Relaxed point defects in PbCa3Sn4O12 (Pm)

Each is one defect in a periodic cell, named by the atoms that it adds and removes. Nearby atoms may have rearranged, and its site needn't be the most stable one. Unless it was free, the lattice is the bulk crystal's, which may come from another functional.

Pb in place of one Sn atom (Ca12O48Pb5Sn15, charge -1, atomic moments summing to 0.9 μB), loosely relaxed in r2SCAN:
80
Lattice="-11.1662 0 0.0189 -5.5635 7.9642 -5.6947 -5.5635 -7.9642 -5.6947" pbc="T T T"
Pb -11.145 0.007 -11.272
Pb -16.787 0.004 -11.218
O -12.869 -1.63 -9.653
O -18.448 -1.652 -9.64
O -12.924 1.636 -9.612
O -18.406 1.56 -9.463
Sn -16.719 -2.013 -8.56
Sn -11.146 -2.003 -8.575
O -10.595 0.005 -8.586
O -16.154 -0.019 -8.473
Sn -16.693 2.003 -8.515
Sn -11.181 2.016 -8.541
O -17.308 -3.974 -8.381
O -11.675 -3.982 -8.34
Ca -8.296 -0.064 -8.257
O -17.274 3.988 -8.349
O -11.728 3.997 -8.289
Ca -13.835 -0.019 -8.228
O -9.452 -5.528 -7.376
O -15.049 2.427 -7.35
O -9.489 2.41 -7.365
O -15.099 5.44 -7.355
O -9.486 5.521 -7.357
O -15.089 -2.44 -7.324
O -9.505 -2.402 -7.346
O -17.894 -1.705 -6.877
O -12.334 -1.597 -6.936
O -12.309 1.644 -6.871
O -17.868 6.294 -6.86
O -12.264 6.288 -6.875
O -6.631 1.779 -6.782
Ca -16.667 -3.966 -6.044
Ca -11.028 -3.997 -6.023
Ca -16.686 3.974 -6.012
Ca -11.055 4.002 -6.014
O -14.371 0.012 -5.888
O -8.722 -0.002 -5.916
Sn -8.351 -5.951 -5.681
Pb -13.946 -5.922 -5.662
Sn -13.925 -1.985 -5.652
Sn -8.35 -2.024 -5.667
Sn -13.934 2.018 -5.673
Sn -8.347 2.031 -5.688
Sn -13.937 5.879 -5.699
Sn -8.356 5.957 -5.688
Pb -11.168 -0.001 -5.552
Pb -5.608 -0.014 -5.583
O -7.782 -3.983 -5.468
O -13.329 3.959 -5.45
O -7.802 4.003 -5.465
O -13.221 -3.841 -5.377
O -10.062 2.404 -4.602
O -10.028 -5.535 -4.524
O -4.599 -5.413 -4.476
O -4.433 -2.456 -4.528
O -10.019 -2.449 -4.529
O -15.579 2.476 -4.522
O -10.007 5.514 -4.507
O -4.436 5.485 -4.512
O -12.888 1.612 -3.953
O -7.299 1.663 -3.954
O -7.308 -1.628 -3.934
O -12.854 -1.531 -3.931
Ca -14.009 -4.008 -3.092
Ca -8.427 -4.006 -3.12
Ca -14.02 4.011 -3.099
Ca -8.402 4.012 -3.117
O -4.975 -0.021 -2.963
Sn -11.153 -2.01 -2.865
Sn -5.565 -2.012 -2.877
O -10.594 -0.008 -2.865
Sn -11.178 2.013 -2.91
Sn -5.53 1.998 -2.912
Ca -8.263 0.042 -2.555
Ca -2.689 0.023 -2.555
O -9.567 2.489 -1.807
O -6.611 1.574 -1.273
O -12.327 1.67 -1.192
O -8.845 -0.158 -0.275
O -3.234 -0.003 -0.226

Sn in place of one O atom (Ca12O47Pb4Sn17, charge +2), loosely relaxed in r2SCAN:
80
Lattice="-11.1662 0 0.0189 -5.5635 7.9642 -5.6947 -5.5635 -7.9642 -5.6947" pbc="T T T"
Pb -16.779 -0.013 -11.268
Pb -11.205 -0.005 -11.238
O -18.263 -1.601 -9.755
O -12.804 -1.715 -9.651
O -18.818 1.425 -9.563
O -12.891 1.723 -9.592
O -15.504 -0.345 -8.785
Sn -16.626 -2.08 -8.59
Sn -15.975 1.556 -8.578
Sn -11.118 2.08 -8.587
Sn -11.142 -2.087 -8.544
O -10.779 -0.002 -8.514
Ca -8.513 -0.456 -8.447
O -11.659 4.072 -8.376
O -17.282 -4.006 -8.336
O -11.674 -4.018 -8.332
Ca -13.349 -0.058 -8.184
O -17.644 4.042 -8.22
Sn -18.299 2.197 -7.789
O -9.432 2.569 -7.47
O -9.488 -5.576 -7.359
O -9.473 -2.427 -7.38
O -15.11 -2.606 -7.283
O -14.833 2.595 -7.319
O -15.165 5.515 -7.323
O -17.888 -1.57 -6.985
O -12.268 -1.767 -6.852
O -6.739 6.327 -6.854
O -17.87 -6.283 -6.849
O -12.283 -6.235 -6.769
O -12.174 1.755 -6.811
Ca -11.15 -4.028 -5.957
Ca -16.694 -3.949 -6.039
O -14.35 0.023 -5.98
O -8.856 -0.027 -5.974
Ca -11.07 3.955 -6.029
Ca -16.61 4.155 -5.892
Sn -14.029 -5.944 -5.662
Sn -8.315 -5.928 -5.695
Sn -13.95 -2.006 -5.732
Sn -8.374 -2.009 -5.697
Sn -13.918 5.935 -5.697
Sn -13.874 2.044 -5.632
Sn -8.379 5.936 -5.646
O -7.769 -3.934 -5.511
Pb -11.186 -0.017 -5.492
Pb -5.548 -0.046 -5.496
Sn -8.41 1.966 -5.488
O -13.436 -3.985 -5.409
O -13.328 4.016 -5.406
O -7.759 3.967 -5.427
O -4.545 -5.426 -4.596
O -4.569 -2.221 -4.623
O -4.471 2.452 -4.571
O -9.928 -5.445 -4.548
O -10.067 -2.484 -4.478
O -10.115 2.362 -4.541
O -9.981 5.328 -4.532
O -15.489 5.594 -4.41
O -7.334 -1.537 -3.997
O -12.993 -1.639 -3.933
O -12.933 1.64 -3.882
O -7.355 1.624 -3.803
Ca -14.328 -3.626 -3.254
Ca -8.379 -3.857 -3.153
Ca -13.986 3.907 -3.069
Ca -8.403 3.954 -3.07
O -5.042 0.041 -2.999
Sn -11.255 -2.021 -2.856
Sn -5.655 -1.92 -2.868
O -10.692 -0.025 -2.88
Sn -11.189 1.991 -2.839
Sn -5.573 2.011 -2.846
Ca -8.396 0.008 -2.503
Ca -2.731 0.005 -2.512
O -9.503 2.332 -1.703
O -4.012 -2.268 -1.644
O -6.826 -1.541 -1.263
O -8.849 -0.03 -0.19
O -3.187 0.011 -0.185

Sn in place of one O atom (Ca12O47Pb4Sn17, charge +4), loosely relaxed in r2SCAN:
80
Lattice="-11.1662 0 0.0189 -5.5635 7.9642 -5.6947 -5.5635 -7.9642 -5.6947" pbc="T T T"
Pb -16.748 -0.005 -11.29
Pb -11.208 0.004 -11.233
O -18.428 -1.73 -9.662
O -12.883 -1.608 -9.713
O -12.84 1.617 -9.705
O -18.406 1.725 -9.679
Sn -11.291 -2.359 -8.774
Sn -11.23 2.296 -8.703
Sn -16.685 -2.043 -8.595
Sn -16.68 2.045 -8.598
O -16.312 0.001 -8.527
O -11.842 -4.153 -8.313
O -17.261 -3.98 -8.321
Ca -18.91 0.011 -8.31
Ca -13.928 0.013 -8.313
O -17.256 3.984 -8.343
O -11.805 4.123 -8.344
O -9.514 -5.479 -7.379
O -15.048 -2.394 -7.391
O -9.612 -2.252 -7.409
Sn -10.533 -0.096 -7.353
O -9.566 2.349 -7.394
O -15.05 2.395 -7.391
O -9.503 5.501 -7.389
O -15.06 -5.513 -7.323
O -15.057 5.515 -7.335
O -12.242 -1.603 -7.056
O -12.247 1.636 -6.996
O -17.883 -1.694 -6.899
O -17.877 1.702 -6.902
O -8.832 0.001 -6.126
Ca -11.061 -4.004 -5.98
Ca -16.659 -3.875 -5.996
Ca -16.654 3.865 -6.029
Ca -11.069 3.989 -5.997
O -14.191 0 -5.903
Sn -13.914 -5.937 -5.696
Sn -8.37 -5.931 -5.727
Sn -13.924 -2.037 -5.725
Sn -8.338 -2.024 -5.687
Sn -13.926 2.045 -5.726
Sn -8.345 2.037 -5.703
Sn -13.913 5.94 -5.7
Sn -8.379 5.928 -5.734
Pb -5.538 0.004 -5.589
O -13.319 -3.953 -5.481
O -7.796 -3.971 -5.51
O -13.334 3.962 -5.475
O -7.776 3.981 -5.482
Pb -11.504 0.034 -4.918
O -15.602 5.418 -4.551
O -9.977 -5.49 -4.522
O -15.594 -5.44 -4.539
O -15.562 -2.41 -4.52
O -10.019 -2.381 -4.516
O -15.563 2.416 -4.514
O -10.02 2.38 -4.503
O -10.001 5.484 -4.532
O -12.796 -1.572 -3.978
O -7.268 -1.537 -4.027
O -7.263 1.524 -4.047
O -12.802 1.585 -3.965
Ca -8.496 -3.943 -3.15
Ca -8.532 3.928 -3.154
Ca -13.977 -4.018 -3.113
Ca -13.978 4.034 -3.111
Sn -5.563 -1.948 -2.901
O -10.631 0.007 -2.851
O -4.966 -0.003 -2.893
Sn -5.565 1.934 -2.9
Sn -11.119 -2.062 -2.782
Sn -11.123 2.07 -2.765
Ca -8.249 0 -2.535
Ca -2.705 -0.008 -2.517
O -12.318 -1.622 -1.185
O -6.749 -1.601 -1.231
O -12.323 1.617 -1.179
O -6.76 1.581 -1.235
O -8.826 -0.003 -0.155
O -3.215 0.001 -0.214

Sn in place of one O atom (Ca12O47Pb4Sn17, charge -2), loosely relaxed in r2SCAN:
80
Lattice="-11.1662 0 0.0189 -5.5635 7.9642 -5.6947 -5.5635 -7.9642 -5.6947" pbc="T T T"
Pb -11.166 -0.001 -11.375
Pb -16.785 -0.001 -11.254
O -18.363 -1.658 -9.655
O -18.362 1.658 -9.658
O -13.112 -1.731 -9.588
O -13.112 1.727 -9.593
Sn -11.292 -2.19 -8.689
Sn -11.296 2.188 -8.69
Sn -16.634 -2.1 -8.609
O -16.192 0.001 -8.562
Sn -16.633 2.099 -8.611
Sn -10.025 0.005 -8.454
O -17.242 -4.03 -8.415
O -17.239 4.028 -8.417
O -11.797 -4.061 -8.287
O -11.8 4.058 -8.286
Ca -13.826 -0.003 -8.192
Ca -18.558 -0.001 -8.058
O -15.1 -5.584 -7.353
O -15.064 -2.475 -7.362
O -15.066 2.477 -7.361
O -15.102 5.584 -7.351
O -9.488 -2.72 -7.23
O -9.482 2.717 -7.231
O -6.718 -6.207 -6.854
O -17.759 -1.828 -6.862
O -17.762 1.828 -6.865
O -6.714 6.205 -6.851
O -12.375 -1.75 -6.79
O -12.385 1.746 -6.795
Ca -16.674 -3.945 -6.087
Ca -16.675 3.946 -6.088
Ca -11.124 -3.888 -5.99
Ca -11.121 3.892 -5.992
O -14.409 -0.001 -5.869
Pb -11.121 0.002 -5.802
O -8.376 -0.001 -5.842
Sn -8.393 -5.917 -5.702
Sn -8.336 -2.056 -5.713
Sn -8.333 2.057 -5.714
Sn -8.393 5.919 -5.7
Sn -13.978 -5.931 -5.636
Sn -13.978 -2.028 -5.62
Sn -13.979 2.029 -5.623
Sn -13.977 5.931 -5.637
O -13.367 -3.985 -5.442
O -7.728 -3.988 -5.401
Pb -5.629 -0.001 -5.43
O -13.368 3.987 -5.442
O -7.728 3.993 -5.4
O -10.08 -5.451 -4.616
O -15.592 -5.244 -4.565
O -15.594 5.246 -4.564
O -10.084 5.455 -4.615
O -10.003 -2.399 -4.492
O -4.525 -2.371 -4.546
O -9.993 2.406 -4.489
O -4.517 2.375 -4.544
O -7.329 -1.659 -3.919
O -7.32 1.656 -3.928
O -13.005 -1.695 -3.824
O -12.999 1.693 -3.831
Ca -14 -3.953 -3.084
Ca -8.488 -3.896 -3.121
Ca -8.486 3.895 -3.121
Ca -14.001 3.952 -3.088
Sn -11.191 -1.958 -2.892
O -5.07 0 -2.891
Sn -11.189 1.959 -2.894
Sn -5.616 -1.992 -2.845
Sn -5.614 1.991 -2.845
O -10.666 0.001 -2.658
Ca -8.32 0.003 -2.556
Ca -2.761 0.003 -2.55
O -3.948 -2.354 -1.7
O -3.945 2.349 -1.703
O -6.783 -1.626 -1.18
O -6.791 1.622 -1.185
O -8.798 -0.001 -0.238
O -3.198 -0.001 -0.237

Sn in place of one O atom (Ca12O47Pb4Sn17, charge +3, atomic moments summing to 0.9 μB), loosely relaxed in r2SCAN:
80
Lattice="-11.1662 0 0.0189 -5.5635 7.9642 -5.6947 -5.5635 -7.9642 -5.6947" pbc="T T T"
Pb -16.75 -0.011 -11.293
Pb -11.201 0.03 -11.218
O -13.116 -1.649 -9.667
O -12.815 1.594 -9.664
O -18.398 1.714 -9.687
O -18.466 -1.709 -9.64
Sn -11.398 -2.366 -8.993
Sn -16.694 -2.049 -8.592
Sn -16.679 2.072 -8.628
Sn -11.155 2.173 -8.585
O -16.316 0.013 -8.546
O -17.265 4.01 -8.383
O -11.724 4.069 -8.392
O -11.849 -4.138 -8.333
O -17.28 -3.982 -8.293
Ca -18.859 0.038 -8.268
Ca -13.951 0.053 -8.276
O -9.512 -5.479 -7.377
O -15.052 -2.387 -7.386
Sn -10.48 -0.417 -7.44
O -15.07 2.411 -7.397
O -15.022 5.547 -7.389
O -15.081 -5.494 -7.304
O -9.511 -2.309 -7.314
O -9.515 2.555 -7.331
O -12.235 -1.652 -6.998
O -17.836 -1.688 -6.877
O -17.858 1.735 -6.907
O -12.307 1.745 -6.895
O -8.798 0.001 -6.137
Ca -16.682 3.837 -6.102
Ca -16.63 -3.906 -5.956
Ca -11.047 -3.922 -6.021
Ca -11.099 3.962 -6.02
O -14.236 0.021 -5.897
Sn -8.415 5.925 -5.751
Sn -13.914 -5.935 -5.691
Sn -8.36 -5.933 -5.707
Sn -13.904 -2.016 -5.721
Sn -8.286 -2.034 -5.658
Sn -8.356 2.045 -5.711
Sn -13.956 2.072 -5.705
Sn -13.919 5.933 -5.709
Pb -5.535 0.026 -5.571
O -13.322 -3.954 -5.491
O -7.75 -3.991 -5.477
O -13.332 3.978 -5.451
O -7.761 3.993 -5.438
Pb -11.48 0.15 -5.008
O -15.583 5.277 -4.645
O -10.086 5.476 -4.581
O -15.581 -5.504 -4.51
O -9.973 -5.465 -4.539
O -15.54 -2.408 -4.52
O -9.987 -2.37 -4.514
O -15.604 2.399 -4.527
O -10.037 2.378 -4.491
O -7.252 -1.555 -3.994
O -12.785 -1.543 -3.985
O -7.282 1.518 -4.047
O -12.825 1.6 -3.941
Ca -13.988 -3.979 -3.139
Ca -8.431 -3.965 -3.134
Ca -8.564 3.941 -3.146
Ca -14 4.052 -3.1
Sn -5.554 -1.97 -2.902
O -10.628 0.032 -2.86
O -4.985 -0.004 -2.895
Sn -5.581 1.939 -2.894
Sn -11.112 -2.028 -2.813
Sn -11.137 2.07 -2.754
Ca -8.26 -0.018 -2.539
Ca -2.715 -0.024 -2.533
O -3.899 -2.394 -1.74
O -12.296 -1.639 -1.158
O -6.731 -1.637 -1.222
O -6.783 1.567 -1.249
O -1.137 1.607 -1.164
O -8.844 -0.008 -0.171
O -3.228 0.014 -0.235

Sn in place of one Ca atom (Ca11O48Pb4Sn17, charge +2), loosely relaxed in r2SCAN:
80
Lattice="-11.1662 0 0.0189 -5.5635 7.9642 -5.6947 -5.5635 -7.9642 -5.6947" pbc="T T T"
Pb -16.691 -0.003 -11.339
Pb -11.196 0 -11.308
O -12.81 -1.605 -9.642
O -12.802 1.596 -9.648
O -18.556 -1.449 -9.549
O -18.556 1.455 -9.549
Sn -16.707 -1.984 -8.567
Sn -11.092 -2.023 -8.573
O -16.144 0.001 -8.605
O -10.203 -0.001 -8.591
Sn -16.702 1.983 -8.568
Sn -11.09 2.02 -8.574
O -11.687 -3.992 -8.364
O -11.687 3.985 -8.364
O -17.29 -3.928 -8.332
O -17.287 3.924 -8.331
Ca -13.842 -0.002 -8.248
Sn -8.13 0.001 -8.168
O -9.504 -5.573 -7.347
O -15.092 -5.51 -7.347
O -9.506 -2.498 -7.338
O -15.11 -2.414 -7.318
O -15.105 2.414 -7.321
O -9.498 2.487 -7.344
O -15.092 5.513 -7.348
O -9.508 5.564 -7.344
O -18.049 -1.451 -7.028
O -6.884 1.453 -7.047
O -17.874 -6.259 -6.876
O -12.318 -6.28 -6.876
O -12.283 -1.641 -6.919
O -12.281 1.646 -6.916
O -17.869 6.256 -6.873
O -12.313 6.276 -6.873
O -8.835 -0.002 -6.106
Ca -16.628 -4.026 -5.988
Ca -11.076 -4.002 -6.019
Ca -16.625 4.024 -5.989
Ca -11.079 4 -6.019
O -14.3 -0.002 -5.876
Sn -13.962 -5.968 -5.677
Sn -8.337 -5.939 -5.675
Sn -13.924 -2.036 -5.674
Sn -8.387 -2.04 -5.676
Sn -13.923 2.035 -5.676
Sn -8.384 2.04 -5.676
Sn -8.338 5.937 -5.674
Sn -13.962 5.968 -5.675
O -7.752 -3.97 -5.47
Pb -11.256 0.001 -5.506
Pb -5.542 -0.002 -5.488
O -7.751 3.971 -5.468
O -13.352 -4.011 -5.432
O -13.357 4.014 -5.431
O -4.464 -2.397 -4.556
O -4.457 2.397 -4.552
O -15.579 -5.488 -4.502
O -10.015 -5.528 -4.518
O -10.029 -2.455 -4.515
O -10.021 2.455 -4.514
O -10.023 5.532 -4.52
O -4.417 5.49 -4.521
O -7.295 -1.584 -4
O -7.287 1.577 -4.008
O -12.884 -1.66 -3.933
O -12.874 1.653 -3.944
Ca -8.419 -4 -3.083
Ca -14.012 -3.936 -3.076
Ca -14.015 3.929 -3.076
Ca -8.418 4 -3.081
Sn -11.157 -2.028 -2.864
Sn -5.589 -2.015 -2.875
O -10.632 0.001 -2.852
O -5.059 -0.002 -2.859
Sn -11.155 2.028 -2.865
Sn -5.588 2.01 -2.876
Ca -8.298 -0.002 -2.563
Ca -2.711 0.002 -2.582
O -8.82 -0.001 -0.261
O -3.157 -0.003 -0.219

Sn in place of one Ca atom (Ca11O48Pb4Sn17, charge +1, atomic moments summing to 0.9 μB), loosely relaxed in r2SCAN:
80
Lattice="-11.1662 0 0.0189 -5.5635 7.9642 -5.6947 -5.5635 -7.9642 -5.6947" pbc="T T T"
Pb -16.712 -0.002 -11.313
Pb -11.183 0 -11.285
O -18.462 -1.555 -9.617
O -12.831 -1.617 -9.646
O -18.464 1.563 -9.62
O -12.831 1.614 -9.65
Sn -16.695 -1.996 -8.564
Sn -11.116 -2.024 -8.567
O -16.133 0.001 -8.593
Sn -16.695 1.994 -8.565
Sn -11.116 2.021 -8.569
O -10.458 0.002 -8.539
O -11.694 -3.992 -8.363
O -11.693 3.987 -8.365
O -17.27 -3.955 -8.337
O -17.269 3.951 -8.336
Ca -13.83 -0.003 -8.244
Sn -8.18 0.002 -8.235
O -9.494 -5.569 -7.36
O -9.496 5.562 -7.358
O -15.084 -5.524 -7.347
O -9.528 -2.505 -7.324
O -15.094 -2.427 -7.327
O -15.097 2.428 -7.327
O -9.527 2.497 -7.325
O -15.083 5.527 -7.348
O -17.99 -1.542 -6.982
O -17.999 1.535 -6.986
O -17.865 -6.263 -6.867
O -12.307 -6.279 -6.886
O -12.304 -1.66 -6.903
O -12.308 1.664 -6.903
O -17.86 6.26 -6.865
O -12.304 6.277 -6.885
Ca -16.637 -4.023 -5.994
Ca -11.079 -3.998 -6.017
O -8.81 -0.003 -6.009
Ca -16.633 4.023 -5.995
Ca -11.08 3.997 -6.016
O -14.323 -0.002 -5.879
Sn -13.948 -5.956 -5.679
Sn -8.34 -5.941 -5.682
Sn -13.934 -2.03 -5.668
Sn -8.377 -2.036 -5.682
Sn -13.936 2.029 -5.669
Sn -8.376 2.033 -5.683
Sn -8.339 5.937 -5.682
Sn -13.948 5.957 -5.677
O -7.757 -3.974 -5.469
Pb -11.233 0.001 -5.543
Pb -5.583 -0.003 -5.524
O -7.754 3.973 -5.47
O -13.359 -3.995 -5.442
O -13.364 3.997 -5.443
O -4.463 -2.415 -4.553
O -10.006 -5.52 -4.523
O -4.415 -5.503 -4.518
O -10.023 -2.455 -4.512
O -4.457 2.418 -4.55
O -10.018 2.454 -4.511
O -10.008 5.52 -4.523
O -4.418 5.505 -4.517
O -7.291 -1.597 -3.987
O -7.289 1.594 -3.99
O -12.887 -1.649 -3.93
O -12.883 1.649 -3.935
Ca -14.001 -3.966 -3.078
Ca -8.422 -3.992 -3.093
Ca -14.003 3.955 -3.079
Ca -8.422 3.987 -3.093
Sn -11.157 -2.018 -2.866
Sn -5.582 -2.012 -2.879
O -10.623 0.001 -2.857
O -5.048 0 -2.867
Sn -11.155 2.016 -2.865
Sn -5.582 2.009 -2.88
Ca -8.292 -0.003 -2.566
Ca -2.714 0.001 -2.578
O -8.797 -0.001 -0.244
O -3.163 -0.003 -0.223

Sn in place of one Pb atom (Ca12O48Pb3Sn17, charge +2), loosely relaxed in r2SCAN:
80
Lattice="-11.1662 0 0.0189 -5.5635 7.9642 -5.6947 -5.5635 -7.9642 -5.6947" pbc="T T T"
Pb -11.167 0 -11.248
Sn -16.925 0.006 -11.007
O -18.224 -1.382 -9.831
O -18.234 1.39 -9.824
O -12.862 -1.612 -9.684
O -12.86 1.614 -9.689
O -16.123 0.002 -8.943
Sn -16.689 -2.04 -8.551
Sn -11.138 -2.016 -8.564
Sn -16.692 2.039 -8.552
Sn -11.136 2.017 -8.565
O -10.621 0.003 -8.541
O -17.3 -3.992 -8.315
O -11.685 -4.019 -8.32
Ca -13.811 0.003 -8.269
O -17.297 3.988 -8.317
O -11.684 4.017 -8.322
Ca -8.282 -0.002 -8.218
O -15.06 -5.563 -7.351
O -9.491 -5.522 -7.364
O -15.074 -2.424 -7.355
O -9.469 -2.392 -7.371
O -15.07 2.419 -7.361
O -9.471 2.398 -7.368
O -9.492 5.522 -7.361
O -15.066 5.557 -7.346
O -17.902 -1.614 -6.954
O -17.907 1.61 -6.955
O -12.298 -1.705 -6.886
O -12.303 1.704 -6.89
Ca -16.653 -4.006 -5.96
Ca -11.063 -3.928 -5.997
Ca -11.058 3.925 -5.997
Ca -16.651 4.014 -5.962
O -14.366 -0.001 -5.943
O -8.742 -0.001 -5.853
Sn -13.925 -5.964 -5.688
Sn -8.415 -5.94 -5.679
Sn -13.937 -2.029 -5.679
Sn -8.335 -2.02 -5.675
Sn -13.937 2.031 -5.681
Sn -8.333 2.021 -5.678
Sn -8.415 5.939 -5.677
Sn -13.922 5.965 -5.691
Pb -11.174 0.003 -5.578
O -13.344 -4.026 -5.462
O -7.775 -3.977 -5.478
Pb -5.587 -0.001 -5.516
O -13.339 4.03 -5.462
O -7.771 3.979 -5.479
O -15.541 -5.533 -4.473
O -10.046 -5.478 -4.531
O -10.009 -2.421 -4.501
O -4.439 -2.448 -4.541
O -10.002 2.417 -4.5
O -15.599 2.454 -4.523
O -15.539 5.535 -4.47
O -10.038 5.461 -4.52
O -12.892 1.65 -3.952
O -12.9 -1.655 -3.943
O -7.292 -1.651 -3.895
O -7.284 1.647 -3.902
Ca -8.41 -3.966 -3.117
Ca -14.039 -3.924 -3.085
Ca -14.041 3.924 -3.084
Ca -8.413 3.964 -3.119
O -4.963 0.002 -3.002
Sn -11.179 -2 -2.858
Sn -5.544 -1.973 -2.851
O -10.659 0 -2.865
Sn -11.178 1.999 -2.859
Sn -5.542 1.974 -2.854
Ca -8.355 0.004 -2.624
Ca -2.685 -0.001 -2.579
O -1.24 -1.586 -1.2
O -1.247 1.579 -1.204
O -6.538 -1.44 -1.023
O -6.542 1.44 -1.02
O -8.8 -0.001 -0.254
O -3.715 -0.004 -0.127

Sn in place of one Pb atom (Ca12O48Pb3Sn17, charge +1, atomic moments summing to 0.9 μB), loosely relaxed in r2SCAN:
80
Lattice="-11.1662 0 0.0189 -5.5635 7.9642 -5.6947 -5.5635 -7.9642 -5.6947" pbc="T T T"
Pb -11.174 0 -11.25
Sn -16.896 0.003 -11.091
O -18.295 -1.457 -9.776
O -18.286 1.453 -9.784
O -12.847 -1.622 -9.668
O -12.843 1.62 -9.673
O -16.128 0.002 -8.792
Sn -16.697 -2.023 -8.561
Sn -11.133 -2.016 -8.561
Sn -16.695 2.023 -8.561
Sn -11.132 2.015 -8.563
O -10.602 0.001 -8.535
O -17.293 -3.986 -8.329
O -11.686 -4.007 -8.331
Ca -13.82 -0.001 -8.273
O -17.291 3.983 -8.333
O -11.685 4.004 -8.333
Ca -8.258 0.001 -8.238
O -15.072 -5.549 -7.353
O -9.495 -5.526 -7.358
O -9.478 -2.414 -7.365
O -9.476 2.413 -7.367
O -9.497 5.527 -7.357
O -15.082 -2.433 -7.344
O -15.08 2.434 -7.345
O -15.076 5.548 -7.349
O -12.298 -1.699 -6.882
O -17.9 -1.627 -6.933
O -17.902 1.631 -6.933
O -12.301 1.698 -6.885
Ca -16.65 -3.998 -5.98
Ca -11.068 -3.957 -6
Ca -16.651 3.995 -5.982
Ca -11.066 3.957 -6.001
O -14.362 -0.001 -5.938
O -8.749 -0.001 -5.877
Sn -13.933 -5.955 -5.685
Sn -8.392 -5.945 -5.676
Sn -13.94 -2.025 -5.676
Sn -8.341 -2.023 -5.681
Sn -13.938 2.026 -5.677
Sn -8.339 2.024 -5.683
Sn -8.394 5.946 -5.675
Sn -13.934 5.956 -5.684
Pb -11.172 -0.001 -5.578
O -13.355 -4.007 -5.456
O -7.766 -3.979 -5.481
Pb -5.593 0 -5.531
O -13.352 4.01 -5.456
O -7.768 3.983 -5.482
O -15.557 -5.524 -4.482
O -10.005 -5.455 -4.503
O -10.019 -2.421 -4.516
O -4.443 -2.446 -4.534
O -10.014 2.421 -4.517
O -4.438 2.448 -4.535
O -10.01 5.454 -4.502
O -4.397 5.521 -4.502
O -12.902 -1.644 -3.938
O -7.298 -1.645 -3.919
O -12.896 1.642 -3.943
O -7.293 1.645 -3.924
Ca -8.417 -3.975 -3.118
Ca -14.031 -3.931 -3.084
Ca -14.031 3.931 -3.085
Ca -8.417 3.973 -3.118
O -4.983 0.001 -2.974
Sn -11.173 -2.004 -2.864
Sn -5.558 -1.982 -2.854
O -10.639 0.001 -2.871
Sn -11.172 2.003 -2.865
Sn -5.556 1.983 -2.857
Ca -8.328 0.002 -2.596
Ca -2.693 -0.001 -2.552
O -1.207 -1.615 -1.206
O -1.207 1.615 -1.205
O -6.634 -1.529 -1.097
O -6.637 1.53 -1.099
O -8.812 -0.001 -0.238
O -3.466 -0.002 -0.149
